Relaxed point defects in MgIn4ON4 (Pmc21)

Each is one defect in a periodic cell, named by the atoms that it adds and removes. Nearby atoms may have rearranged, and its site needn't be the most stable one. Unless it was free, the lattice is the bulk crystal's, which may come from another functional.

N in place of one In atom (In63Mg16N65O16, charge -2), loosely relaxed in r2SCAN+rVV10:
160
Lattice="-7.0049 0 5.6076 7.0049 0 5.6076 0 30.1519 0" pbc="T T T"
In 0.001 14.055 0.004
In 0.01 20.232 0.048
N 0.024 25.81 0.281
N 0.02 26.246 1.595
O -1.751 29.181 2.018
O 1.746 29.186 2.015
O -0.005 1.665 2.05
N -1.753 4.718 2.104
N 1.746 4.718 2.104
N -0.002 7.833 2.128
N -1.751 10.949 2.146
N 1.75 10.949 2.145
N 0.001 14.067 2.159
N -1.751 17.178 2.173
N 1.758 17.177 2.173
N 0.005 20.276 2.201
N -1.733 23.334 2.193
N 1.743 23.34 2.179
Mg 0.001 28.329 2.549
In -1.784 25.406 2.72
In 1.79 25.4 2.743
Mg -1.742 0.872 2.785
Mg 1.733 0.875 2.787
In -3.502 3.719 2.81
In -0.003 3.714 2.8
In 3.495 3.721 2.811
In -1.752 6.774 2.777
In 1.748 6.774 2.777
In 0 9.883 2.79
In -1.749 13 2.803
In 1.752 13 2.803
In -3.5 16.112 2.817
In 0.003 16.119 2.819
In 3.507 16.112 2.817
In -1.758 19.229 2.834
In 1.766 19.227 2.835
In 3.523 22.354 2.848
In -3.514 22.349 2.857
In 0.01 22.313 2.897
O -0.007 28.396 4.707
O -1.738 0.907 4.843
O 1.724 0.909 4.844
O -3.519 28.478 4.831
O 3.502 28.498 4.836
O -5.214 0.955 4.854
O 5.207 0.959 4.854
N -3.494 3.656 4.935
N -0.004 3.655 4.93
N 3.487 3.655 4.937
N -5.255 6.766 4.933
N -1.752 6.776 4.93
N 1.748 6.775 4.93
N 5.252 6.765 4.932
N -3.503 9.88 4.945
N 0 9.882 4.944
N 3.503 9.88 4.945
N -1.824 25.469 4.882
N 1.788 25.469 4.896
N -5.253 12.992 4.959
N -1.748 12.992 4.958
N 1.752 12.992 4.958
N 5.256 12.992 4.959
N -3.494 16.102 4.971
N 0.003 16.111 4.973
N 3.501 16.104 4.971
N -5.234 19.211 4.988
N -1.749 19.228 4.986
N 1.757 19.229 4.988
N 5.247 19.216 4.991
N -3.491 22.362 5.014
N 3.504 22.369 5.008
N 0.005 22.367 5.054
N -5.78 25.544 5.261
N 5.853 25.474 5.293
Mg -5.302 29.232 5.533
Mg -1.743 29.213 5.544
Mg 1.727 29.214 5.548
Mg 5.289 29.234 5.536
Mg -3.489 1.718 5.572
Mg -0.006 1.725 5.575
Mg 3.479 1.716 5.571
In -5.254 4.688 5.552
In -1.751 4.705 5.554
In 1.743 4.704 5.554
In 5.248 4.687 5.552
In -3.505 7.822 5.581
In -0.002 7.826 5.582
In 3.502 7.821 5.581
In -5.254 10.938 5.598
In -1.751 10.939 5.598
In 1.751 10.939 5.598
In 5.254 10.938 5.598
In -3.499 14.051 5.612
In 0.002 14.057 5.611
In 3.503 14.052 5.611
In -5.244 17.159 5.627
In -1.748 17.172 5.627
In 1.755 17.173 5.627
In 5.252 17.161 5.627
In -3.495 20.288 5.647
In 0.003 20.286 5.64
In 3.503 20.29 5.643
In -0.018 26.411 5.618
In 3.6 26.459 5.617
In -5.287 23.327 5.65
In 5.308 23.295 5.67
In -1.756 23.442 5.684
In 1.765 23.44 5.688
In -3.596 26.467 5.655
O -1.765 29.24 7.603
O 1.753 29.236 7.606
O -3.514 1.674 7.675
O -0.004 1.684 7.676
O 3.506 1.672 7.674
N -1.757 4.719 7.715
N 1.751 4.719 7.715
N -3.505 7.833 7.737
N -0.002 7.832 7.738
N 3.501 7.833 7.737
N -0.013 26.545 7.729
N -1.751 10.948 7.754
N 1.751 10.948 7.754
N -3.5 14.061 7.766
N 0.001 14.064 7.766
N 3.503 14.062 7.766
N -1.749 17.178 7.781
N 1.755 17.178 7.781
N -3.49 20.302 7.801
N 0.003 20.286 7.79
N 3.498 20.302 7.797
N -3.471 26.466 7.794
N 3.465 26.457 7.771
N -1.74 23.472 7.864
N 1.749 23.462 7.867
Mg 3.484 28.418 8.345
Mg -1.758 0.899 8.415
Mg 1.75 0.896 8.415
In -0.003 3.731 8.421
In -1.754 6.776 8.388
In 1.751 6.775 8.388
In -3.503 9.884 8.398
In 0 9.883 8.399
In 3.503 9.884 8.398
In -1.749 12.999 8.411
In 1.752 12.999 8.411
In 0.003 16.115 8.424
In -1.745 19.227 8.444
In 1.753 19.228 8.441
In 0 22.337 8.425
Mg -3.493 28.43 8.356
Mg -0.007 28.469 8.408
In 1.661 25.536 8.511
In -1.672 25.54 8.554
O -0.008 28.723 10.365
N -0.002 3.644 10.545
N 0 9.877 10.553
N 0.003 16.108 10.579
N 0.015 22.264 10.575
Mg -0.004 1.689 11.151
In -0.002 7.818 11.188

N in place of one In atom (In63Mg16N65O16, charge +1, atomic moments summing to 0.7 μB), loosely relaxed in r2SCAN+rVV10:
160
Lattice="-7.0049 0 5.6076 7.0049 0 5.6076 0 30.1519 0" pbc="T T T"
In 0 20.201 0.071
N 0 25.894 0.278
N 0 26.275 1.612
O 0 1.661 2.031
N -1.748 4.731 2.056
N 1.749 4.731 2.056
N 0.001 7.845 2.081
N -1.751 10.952 2.108
N 1.752 10.952 2.108
N 0.001 14.064 2.142
O -1.756 29.18 2.061
O 1.756 29.18 2.061
N -1.755 17.173 2.183
N 1.755 17.173 2.183
N 0 20.267 2.225
N -1.739 23.34 2.245
N 1.739 23.34 2.245
Mg 0 28.403 2.61
In -1.749 6.79 2.731
In 1.75 6.79 2.731
Mg -1.748 0.911 2.782
Mg 1.748 0.911 2.782
In 0.001 3.74 2.76
In 0.001 9.886 2.751
In -1.75 12.987 2.78
In 1.751 12.987 2.78
In -3.504 16.089 2.818
In 0 16.095 2.818
In 3.504 16.089 2.818
In -1.779 25.398 2.782
In 1.779 25.398 2.782
In -1.76 19.2 2.858
In 1.76 19.2 2.858
In -3.522 22.326 2.892
In 0 22.282 2.931
In 3.522 22.327 2.892
O -1.74 0.888 4.841
O 1.741 0.888 4.841
O 0 28.365 4.758
O -5.193 0.955 4.852
O 5.194 0.955 4.852
N -3.488 3.673 4.891
N 0.001 3.657 4.885
N 3.489 3.673 4.891
N -5.253 6.778 4.884
N -1.748 6.788 4.881
N 1.749 6.788 4.881
N 5.254 6.778 4.884
N -3.502 9.887 4.903
N 0 9.892 4.902
N 3.503 9.887 4.903
N -5.253 12.994 4.933
N -1.748 12.995 4.932
N 1.749 12.995 4.932
N 5.254 12.994 4.933
O -3.531 28.409 4.906
O 3.532 28.409 4.906
N -3.497 16.101 4.97
N 0 16.112 4.971
N 3.497 16.101 4.97
N -5.238 19.206 5.011
N -1.756 19.232 5.012
N 1.756 19.232 5.012
N 5.238 19.205 5.011
N -1.822 25.462 4.953
N 1.822 25.462 4.953
N -3.514 22.372 5.05
N 0 22.359 5.086
N 3.514 22.372 5.05
N -5.778 25.505 5.263
N 5.778 25.506 5.263
In -5.252 4.705 5.506
In -1.743 4.723 5.509
In 1.744 4.723 5.509
In 5.253 4.705 5.506
In -3.503 7.827 5.536
In 0.001 7.835 5.536
In 3.504 7.827 5.536
Mg 0 1.742 5.554
Mg -3.483 1.754 5.558
Mg 3.484 1.755 5.558
In -5.253 10.931 5.563
In -1.751 10.933 5.563
In 1.752 10.933 5.563
In 5.254 10.931 5.563
In -3.5 14.033 5.596
In 0.001 14.04 5.595
In 3.501 14.033 5.596
In -5.247 17.133 5.638
In -1.752 17.149 5.635
In 1.752 17.149 5.635
In 5.248 17.133 5.638
Mg -1.751 29.234 5.595
Mg 1.752 29.234 5.595
Mg -5.309 29.267 5.571
Mg 5.31 29.267 5.571
In -3.505 20.268 5.678
In 0 20.258 5.679
In 3.505 20.268 5.677
In -5.314 23.303 5.716
In 5.314 23.303 5.717
In -1.762 23.406 5.719
In 1.763 23.406 5.719
In 0 26.42 5.658
In -3.593 26.458 5.737
In 3.593 26.458 5.737
O -1.772 29.229 7.639
O 1.772 29.229 7.639
O -3.507 1.684 7.654
O 0 1.682 7.651
O 3.507 1.684 7.654
N -1.75 4.734 7.667
N 1.752 4.734 7.668
N -3.502 7.843 7.689
N 0.001 7.844 7.69
N 3.504 7.843 7.689
N -1.751 10.951 7.716
N 1.752 10.951 7.716
N -3.501 14.059 7.749
N 0.001 14.061 7.748
N 3.503 14.059 7.748
N -1.751 17.172 7.787
N 1.751 17.172 7.787
N -3.494 20.297 7.83
N 0 20.279 7.825
N 3.495 20.297 7.83
N 0 26.559 7.763
N -1.743 23.452 7.894
N 1.743 23.452 7.894
N -3.464 26.455 7.869
N 3.465 26.455 7.868
In -1.751 6.793 8.343
In 1.752 6.792 8.343
Mg -1.755 0.929 8.41
Mg 1.756 0.929 8.41
In -3.504 3.752 8.378
In 0.001 3.752 8.378
In 3.505 3.752 8.377
In -3.502 9.885 8.359
In 0 9.886 8.36
In 3.503 9.885 8.359
In -1.75 12.986 8.388
In 1.751 12.986 8.388
In 0 16.092 8.426
Mg -3.486 28.445 8.408
Mg 3.486 28.445 8.408
In -1.752 19.198 8.464
In 1.752 19.198 8.464
In 0 22.313 8.469
In -1.646 25.509 8.531
In 1.646 25.509 8.531
Mg 0 28.505 8.455
O 0 28.753 10.39
N 0.001 3.65 10.499
N 0 9.886 10.511
N 0 16.105 10.579
N 0 22.25 10.616
Mg 0 1.713 11.133
In 0.001 7.826 11.143
In 0.001 14.035 11.204

N in place of one In atom (In63Mg16N65O16, charge -1, atomic moments summing to 0.7 μB), loosely relaxed in r2SCAN+rVV10:
160
Lattice="-7.0049 0 5.6076 7.0049 0 5.6076 0 30.1519 0" pbc="T T T"
In 0.002 14.049 0.009
In 0.004 20.221 0.047
N 0.006 25.851 0.258
N 0.005 26.27 1.603
O -0.003 1.677 2.047
O -1.751 29.198 2.02
O 1.747 29.198 2.021
N -1.753 4.723 2.097
N 1.746 4.723 2.097
N -0.002 7.835 2.123
N -1.751 10.944 2.145
N 1.751 10.945 2.145
N 0.002 14.058 2.163
N -1.752 17.17 2.18
N 1.756 17.17 2.18
N 0.003 20.269 2.2
N -1.739 23.336 2.197
N 1.747 23.336 2.196
Mg -0.001 28.35 2.554
In -1.782 25.4 2.725
In 1.786 25.4 2.727
Mg -1.743 0.884 2.787
Mg 1.738 0.885 2.787
In -3.503 3.73 2.806
In -0.004 3.722 2.795
In 3.497 3.73 2.806
In -1.752 6.779 2.772
In 1.748 6.779 2.772
In 0 9.886 2.789
In -1.749 12.998 2.807
In 1.753 12.998 2.807
In -3.502 16.108 2.824
In 0.002 16.113 2.823
In 3.506 16.108 2.824
In -1.756 19.222 2.842
In 1.762 19.222 2.842
In -3.52 22.34 2.854
In 0.004 22.305 2.895
In 3.526 22.339 2.856
O -0.003 28.404 4.723
O -1.738 0.908 4.844
O 1.732 0.908 4.845
O -3.521 28.469 4.848
O 3.516 28.469 4.849
O -5.203 0.973 4.855
O 5.197 0.973 4.855
N -3.492 3.666 4.929
N -0.003 3.656 4.922
N 3.486 3.666 4.929
N -5.255 6.767 4.927
N -1.75 6.778 4.923
N 1.747 6.778 4.923
N 5.252 6.767 4.926
N -3.503 9.876 4.944
N 0 9.88 4.942
N 3.503 9.876 4.943
N -1.819 25.469 4.888
N 1.813 25.469 4.89
N -5.251 12.985 4.962
N -1.747 12.985 4.961
N 1.752 12.985 4.961
N 5.256 12.985 4.962
N -3.494 16.095 4.976
N 0.003 16.103 4.977
N 3.5 16.095 4.977
N -5.236 19.203 4.992
N -1.749 19.223 4.995
N 1.757 19.224 4.995
N 5.243 19.203 4.993
N -3.503 22.365 5.01
N 0.004 22.359 5.046
N 3.513 22.366 5.013
N -5.781 25.501 5.247
N 5.809 25.497 5.251
In -5.255 4.691 5.545
In -1.747 4.708 5.548
In 1.742 4.708 5.547
In 5.249 4.692 5.545
Mg -5.301 29.249 5.536
Mg 5.295 29.248 5.536
Mg -3.484 1.729 5.571
Mg -0.003 1.724 5.568
Mg 3.478 1.729 5.572
In -3.505 7.822 5.576
In -0.002 7.828 5.577
In 3.501 7.822 5.577
In -5.254 10.936 5.598
In -1.752 10.937 5.599
In 1.752 10.938 5.598
In 5.254 10.936 5.598
In -3.498 14.048 5.617
In 3.503 14.048 5.616
In 0.002 14.053 5.615
In -5.245 17.153 5.634
In -1.748 17.167 5.632
In 1.753 17.167 5.632
In 5.25 17.153 5.634
In -3.497 20.284 5.649
In 3.505 20.284 5.65
In -0.003 26.41 5.598
Mg -1.747 29.217 5.557
Mg 1.741 29.216 5.557
In 0.003 20.282 5.651
In -5.297 23.316 5.667
In 5.309 23.315 5.669
In -1.757 23.428 5.675
In 1.764 23.428 5.675
In -3.6 26.455 5.653
In 3.598 26.452 5.652
O -1.773 29.245 7.61
O 1.768 29.245 7.61
O -3.511 1.689 7.673
O -0.003 1.695 7.67
O 3.505 1.689 7.674
N -1.756 4.726 7.707
N 1.749 4.725 7.707
N -3.505 7.834 7.732
N -0.002 7.834 7.733
N 3.501 7.834 7.732
N -0.001 26.554 7.715
N -1.752 10.943 7.753
N 1.751 10.944 7.753
N -3.5 14.054 7.77
N 0.002 14.055 7.769
N 3.504 14.054 7.77
N -1.749 17.168 7.785
N 1.753 17.168 7.785
N -3.492 20.292 7.802
N 0.003 20.282 7.8
N 3.498 20.291 7.803
N -3.466 26.466 7.798
N 3.467 26.466 7.798
N -1.743 23.456 7.853
N 1.749 23.456 7.852
Mg -1.756 0.904 8.417
Mg 1.75 0.903 8.417
In -0.003 3.735 8.414
In -1.754 6.781 8.383
In 1.75 6.781 8.384
In -3.503 9.885 8.398
In 0 9.885 8.398
In 3.503 9.885 8.398
In -1.749 12.997 8.416
In 1.753 12.997 8.416
In 0.002 16.109 8.431
In -1.748 19.219 8.446
In 1.753 19.219 8.446
In 0.003 22.336 8.436
Mg -3.495 28.427 8.363
Mg 3.491 28.428 8.361
Mg -0.002 28.48 8.411
In -1.658 25.52 8.503
In 1.658 25.519 8.499
O -0.003 28.784 10.344
N -0.003 3.65 10.536
N 0 9.875 10.551
N 0.003 16.099 10.585
N 0.006 22.256 10.585
Mg -0.004 1.694 11.144
In -0.002 7.82 11.183

Mg in place of one O atom (In64Mg17N64O15, charge +2), loosely relaxed in r2SCAN+rVV10:
160
Lattice="-7.0049 0 5.6076 7.0049 0 5.6076 0 30.1519 0" pbc="T T T"
In -0.003 26.352 0.101
Mg 0.066 0.506 1.334
N -0.003 7.846 2.08
N -1.746 10.958 2.076
N 1.742 10.957 2.076
N -0.002 14.064 2.067
N -1.753 17.169 2.072
N 1.751 17.168 2.072
N -0.001 20.274 2.086
N -1.748 23.382 2.114
N 1.748 23.382 2.114
N -1.698 4.673 2.202
N 1.695 4.679 2.201
N -0.001 26.528 2.217
O -1.516 29.516 2.164
O 1.58 29.486 2.199
In -0.002 9.908 2.736
In -1.751 13.011 2.723
In 1.748 13.01 2.723
In -0.001 16.106 2.721
In -1.753 19.202 2.732
In 1.751 19.202 2.732
In 0.003 3.461 2.811
In -1.72 6.8 2.769
In 1.716 6.803 2.769
In 0 22.297 2.755
In -1.741 25.401 2.794
In 1.741 25.401 2.794
In -3.52 3.841 2.905
In 3.516 3.845 2.905
Mg -3.501 28.376 2.927
Mg 3.478 28.39 2.925
Mg 0.007 28.368 3.022
Mg -1.949 0.998 3.319
Mg 1.975 1.001 3.351
N -5.241 6.786 4.919
N -1.755 6.772 4.913
N 1.749 6.775 4.913
N 5.234 6.787 4.918
N -3.502 9.892 4.886
N -0.002 9.876 4.889
N 3.498 9.893 4.885
N -5.255 12.993 4.873
N -1.751 12.994 4.874
N 1.748 12.994 4.874
N 5.252 12.993 4.873
N -3.504 16.101 4.873
N -0.001 16.103 4.873
N 3.502 16.1 4.873
N -5.255 19.208 4.883
N -1.753 19.208 4.883
N 1.752 19.207 4.883
N 5.254 19.208 4.883
N -3.503 22.315 4.907
N 0.001 22.309 4.908
N 3.502 22.314 4.907
N -5.256 25.435 4.946
N -1.742 25.406 4.947
N 1.743 25.408 4.947
N 5.255 25.432 4.945
N -3.544 3.608 5.014
N -0.004 3.589 5.016
N 3.53 3.613 5.015
O -3.433 28.463 4.969
O 3.436 28.468 4.982
O 5.341 0.883 5.08
O 0.001 28.466 5.053
O -5.411 0.872 5.159
O -1.802 0.904 5.293
O 1.793 0.906 5.315
In -1.754 4.722 5.512
In 1.744 4.726 5.514
In -5.256 10.953 5.533
In -1.75 10.955 5.532
In 1.746 10.955 5.531
In 5.252 10.954 5.533
In -3.504 14.05 5.524
In 3.501 14.05 5.524
In -0.002 14.053 5.525
In -5.255 17.146 5.528
In -1.753 17.146 5.529
In 1.751 17.146 5.529
In 5.253 17.146 5.528
In -3.505 20.239 5.544
In 0 20.235 5.545
In 3.503 20.239 5.544
In -0.003 7.845 5.559
In -3.496 7.864 5.553
In 3.49 7.865 5.553
In -5.254 23.327 5.573
In -1.749 23.313 5.588
In 1.75 23.315 5.587
In 5.253 23.326 5.573
In -5.244 4.774 5.65
In 5.234 4.775 5.651
In -3.487 26.326 5.676
In 0 26.342 5.698
In 3.49 26.334 5.672
Mg -5.177 29.104 5.654
Mg 5.185 29.14 5.663
Mg -3.601 1.778 5.875
Mg -0.006 1.768 5.886
Mg 3.592 1.78 5.875
Mg -1.735 29.17 5.862
Mg 1.733 29.169 5.871
N -1.809 4.795 7.671
N 1.805 4.794 7.673
N -3.543 7.848 7.704
N -0.002 7.847 7.715
N 3.539 7.846 7.705
N -1.759 10.949 7.683
N 1.756 10.949 7.683
N -3.504 14.06 7.676
N -0.001 14.057 7.677
N 3.501 14.06 7.676
N -1.751 17.17 7.68
N 1.749 17.17 7.68
N -3.503 20.278 7.694
N -0.001 20.286 7.696
N 3.501 20.278 7.694
N -1.759 23.398 7.736
N 1.757 23.397 7.735
N -3.536 26.53 7.788
N -0.001 26.509 7.808
N 3.534 26.526 7.786
O -3.51 1.699 7.913
O 3.503 1.688 7.921
O -1.778 29.207 7.899
O 1.767 29.21 7.916
O -0.005 1.729 8.158
In -3.517 9.918 8.344
In -0.002 9.923 8.343
In 3.513 9.917 8.344
In -1.754 13.007 8.33
In 1.752 13.006 8.33
In -3.503 16.104 8.329
In -0.001 16.103 8.329
In 3.5 16.104 8.329
In -1.751 19.205 8.339
In 1.749 19.205 8.34
In -0.002 4.071 8.402
In -1.783 6.872 8.376
In 1.778 6.872 8.377
In -3.506 22.302 8.363
In -0.001 22.314 8.364
In 3.505 22.302 8.363
In -1.76 25.433 8.398
In 1.758 25.431 8.398
Mg -1.83 0.887 8.54
Mg 1.812 0.893 8.545
Mg -0.009 28.382 8.559
Mg -0.028 1.934 10.276
N -0.005 3.858 10.508
N -0.002 9.887 10.491
N -0.001 16.101 10.48
N 0 22.317 10.514
O -0.001 28.472 10.654
In -0.003 7.854 11.146
In -0.001 14.051 11.131
In -0.001 20.241 11.151

Mg in place of one N atom (In64Mg17N63O16, charge +1), loosely relaxed in r2SCAN+rVV10:
160
Lattice="-7.0049 0 5.6076 7.0049 0 5.6076 0 30.1519 0" pbc="T T T"
Mg -0.013 1.724 0.019
O -0.021 1.687 2.117
N 1.743 10.776 2.086
N 1.755 17.146 2.125
N -1.733 17.156 2.128
N 0.002 20.26 2.111
N -1.764 23.364 2.103
N 1.738 23.37 2.103
N -0.025 26.486 2.127
O -1.778 29.238 2.11
O 1.725 29.228 2.109
N -1.754 4.751 2.153
N 1.713 4.79 2.202
N 0.015 14.016 2.177
N -1.728 10.89 2.267
In -1.55 6.826 2.715
In -1.774 25.431 2.739
In 1.729 25.436 2.739
In 1.746 12.932 2.817
In -1.745 12.991 2.838
In 0.011 16.107 2.794
In -1.749 19.22 2.768
In 1.749 19.211 2.768
In -0.011 22.32 2.751
Mg -0.028 28.402 2.805
Mg 3.479 28.403 2.806
Mg -1.776 0.9 2.875
Mg 1.722 0.886 2.879
In -3.519 3.747 2.862
In -0.019 3.705 2.851
In 3.457 3.717 2.862
In 1.614 6.817 2.909
In -3.52 9.904 2.901
In 3.578 9.907 2.925
In -0.033 9.796 2.959
O -5.279 0.917 4.926
O -1.786 0.924 4.936
O 1.728 0.883 4.934
O 5.236 0.923 4.931
N -1.546 6.666 4.9
N 5.025 6.664 4.887
N -5.25 13.222 4.893
N -3.481 16.131 4.933
N 0.002 16.081 4.941
N 3.51 16.073 4.942
N -5.256 19.204 4.918
N -1.749 19.213 4.918
N 1.749 19.185 4.921
N 5.244 19.212 4.918
N -3.517 22.307 4.905
N -0.011 22.306 4.905
N 3.485 22.308 4.905
N -5.277 25.413 4.896
N -1.776 25.41 4.897
N 1.728 25.419 4.897
N 5.232 25.409 4.896
O -3.53 28.454 4.903
O -0.034 28.456 4.905
O 3.485 28.453 4.905
N 0.017 3.596 4.97
N 3.457 3.609 4.979
N -3.556 3.688 4.988
N 1.742 6.776 5.045
N 1.754 12.943 4.965
N 5.295 12.935 4.993
N -1.772 12.953 4.987
N -5.249 6.907 5.09
N -3.62 9.841 5.097
N -0.015 9.84 5.095
N 3.544 9.865 5.056
In -3.24 7.686 5.405
In -5.227 11.29 5.524
Mg -3.544 1.726 5.631
Mg -0.013 1.679 5.649
Mg 3.468 1.683 5.644
In -1.734 4.595 5.569
In 5.198 4.613 5.613
In 1.731 4.668 5.602
In -0.003 14.045 5.582
In 3.522 14.033 5.578
In -3.447 14.135 5.637
In 6.96 14.137 5.637
In 1.757 17.149 5.585
In -5.249 17.173 5.58
In -1.732 17.186 5.586
In 5.24 17.186 5.585
In -3.506 20.267 5.567
In 0.004 20.266 5.567
In 3.493 20.268 5.567
In -5.268 23.357 5.56
In -1.765 23.353 5.561
In 1.737 23.362 5.561
In 5.24 23.353 5.561
In -3.526 26.391 5.612
In -0.028 26.392 5.613
In 3.484 26.39 5.613
In 6.982 26.392 5.612
In -5.277 4.749 5.655
In 3.454 7.828 5.736
In -1.792 10.927 5.68
In 1.766 10.932 5.678
In 5.315 10.913 5.719
Mg -5.279 29.22 5.658
Mg -1.787 29.222 5.659
Mg 1.727 29.197 5.661
Mg 5.236 29.222 5.658
In 0.038 7.797 5.826
Mg -5.223 8.904 6.455
N -3.688 7.919 7.614
O -3.549 1.699 7.73
O 3.486 1.71 7.747
N -1.799 4.695 7.721
N -0.019 14.077 7.73
N 3.55 14.055 7.728
N -1.764 17.154 7.736
N 1.762 17.15 7.737
N -3.51 20.262 7.718
N -0.002 20.256 7.719
N 3.502 20.259 7.718
N -1.763 23.364 7.711
N 1.737 23.367 7.711
N -3.523 26.486 7.735
N -0.023 26.491 7.735
N 3.48 26.487 7.735
O -1.78 29.243 7.717
O 1.728 29.241 7.717
O -0.027 1.708 7.752
N 1.728 4.731 7.765
N -1.725 10.956 7.831
N 1.771 10.989 7.84
N -3.515 14.009 7.786
N 3.564 7.83 7.904
N -0.077 7.818 8.048
In -2.003 6.722 8.314
In -1.772 25.432 8.346
In 1.728 25.435 8.346
In -1.73 13.024 8.445
In 1.761 13.102 8.35
In -3.509 16.104 8.402
In -0.003 16.134 8.391
In 3.522 16.119 8.389
In -1.759 19.22 8.375
In 1.752 19.215 8.375
In -3.517 22.321 8.359
In -0.012 22.317 8.359
In 3.489 22.319 8.359
Mg -0.026 28.41 8.414
Mg 3.477 28.405 8.414
Mg -1.783 0.907 8.479
Mg 1.728 0.906 8.482
In -0.029 3.743 8.476
In 1.809 6.733 8.46
In 0.032 9.968 8.483
N -0.014 16.134 10.542
N -0.014 22.305 10.512
O -0.024 28.455 10.512
N 0.001 3.692 10.604
In -0.219 7.701 10.566
N 0.149 9.828 10.741
In -0.003 20.265 11.175

Mg in place of one N atom (In64Mg17N63O16, charge +3), loosely relaxed in r2SCAN+rVV10:
160
Lattice="-7.0049 0 5.6076 7.0049 0 5.6076 0 30.1519 0" pbc="T T T"
Mg 0 1.756 0.112
O -0.001 28.309 0.079
N 0.002 7.819 2.047
N -1.749 10.932 2.032
N 1.752 10.932 2.032
N 0 14.041 2.037
Mg -0.001 27.958 2.009
N -1.747 4.694 2.085
N 1.749 4.694 2.085
N -1.752 17.15 2.053
N 1.748 17.15 2.053
N -0.003 20.252 2.072
O -0.001 1.628 2.211
N -1.739 23.399 2.186
N 1.738 23.4 2.186
O -1.556 29.204 2.479
O 1.557 29.203 2.479
In -1.749 6.811 2.713
In 1.754 6.811 2.713
In 0.002 9.894 2.691
In -1.752 12.987 2.687
In 1.751 12.986 2.687
In -0.002 16.078 2.7
In -1.75 19.168 2.73
In 1.744 19.169 2.73
Mg 1.839 1.049 2.835
Mg -1.841 1.051 2.834
In -0.001 22.245 2.773
In 0.001 3.787 2.857
In -1.576 25.422 2.852
In 1.578 25.423 2.852
Mg -3.431 28.39 3.08
Mg 3.43 28.389 3.08
Mg -0.004 29.74 4.021
N -3.502 9.866 4.841
N 0.002 9.869 4.84
N 3.505 9.866 4.84
N -5.255 12.976 4.838
N -1.752 12.978 4.837
N 1.751 12.977 4.838
N 5.254 12.976 4.838
O -1.592 0.747 4.909
O 1.591 0.747 4.909
N -3.481 3.613 4.926
N 3.483 3.613 4.926
N -5.247 6.742 4.875
N 5.252 6.742 4.875
N -1.748 6.762 4.86
N 1.754 6.762 4.86
N -3.504 16.086 4.851
N -0.002 16.086 4.851
N 3.5 16.086 4.851
N -5.255 19.193 4.874
N -1.751 19.196 4.88
N 1.746 19.195 4.88
N 5.249 19.192 4.874
N -3.521 22.299 4.924
N 0 22.295 4.918
N 3.52 22.299 4.924
N -5.182 25.363 4.945
N 5.183 25.363 4.944
N 0.001 3.638 4.969
N -1.728 25.449 5.044
N 1.73 25.45 5.044
O -5.243 0.879 5.091
O 5.242 0.879 5.092
O -3.543 28.454 5.132
O 3.541 28.453 5.132
In -5.251 4.711 5.537
In -1.749 4.747 5.539
In 1.751 4.747 5.539
In 5.252 4.711 5.537
In -3.499 7.839 5.504
In 0.003 7.842 5.503
In 3.505 7.839 5.504
In -5.253 10.934 5.489
In -1.751 10.936 5.488
In 1.754 10.936 5.489
In 5.257 10.934 5.489
In -3.504 14.03 5.494
In -0.001 14.03 5.495
In 3.502 14.03 5.494
In -5.256 17.121 5.511
In -1.753 17.121 5.512
In 1.749 17.121 5.512
In 5.252 17.121 5.51
In -3.506 20.207 5.546
In 3.5 20.207 5.546
In -0.002 20.211 5.559
In -5.26 23.288 5.642
In -1.758 23.286 5.563
In 1.758 23.286 5.563
In 5.258 23.288 5.642
Mg -3.476 1.763 5.671
Mg 3.474 1.763 5.671
In -3.52 26.351 5.749
O -0.001 28.531 5.672
Mg -0.001 1.814 5.782
In 3.522 26.351 5.75
In 0 26.294 5.897
Mg -5.229 29.247 5.852
Mg 5.228 29.247 5.853
Mg -1.931 29.238 5.98
Mg 1.928 29.238 5.978
N -1.751 10.935 7.64
N 1.754 10.935 7.64
N -3.503 14.045 7.645
N -0.001 14.047 7.646
N 3.502 14.045 7.645
O -3.431 1.648 7.725
O 3.43 1.649 7.725
N -1.737 4.719 7.692
N 1.739 4.72 7.693
N -3.498 7.82 7.656
N 0.002 7.828 7.656
N 3.503 7.82 7.656
N -1.754 17.158 7.662
N 1.75 17.158 7.661
N -3.517 20.261 7.694
N -0.003 20.274 7.708
N 3.511 20.261 7.694
N -1.766 23.341 7.707
N 1.765 23.341 7.707
O -0.001 1.615 7.815
N -3.653 26.522 7.867
N 3.654 26.522 7.868
Mg -0.001 28.488 7.938
O -1.856 29.231 7.966
O 1.856 29.231 7.965
N 0.001 26.444 8.115
In -1.745 6.82 8.335
In 1.75 6.821 8.335
In -3.501 9.896 8.298
In 0.001 9.9 8.299
In 3.505 9.896 8.298
In -1.752 12.989 8.295
In 1.751 12.989 8.295
In -3.504 16.083 8.308
In -0.002 16.086 8.307
In 3.5 16.083 8.308
In -1.757 19.181 8.333
In 1.751 19.181 8.333
In -3.484 3.809 8.423
In 0.001 3.783 8.448
In 3.486 3.81 8.423
In -3.51 22.264 8.383
In -0.001 22.293 8.379
In 3.509 22.264 8.383
In -1.948 25.315 8.387
In 1.949 25.315 8.388
Mg -1.742 0.947 8.644
Mg 1.741 0.947 8.643
N 0.002 9.859 10.449
N -0.002 16.086 10.458
N -0.001 22.314 10.534
In 0 26.338 10.467
N 0.001 3.614 10.557
In 0.002 7.83 11.112
In -0.001 14.03 11.101
In -0.003 20.209 11.138
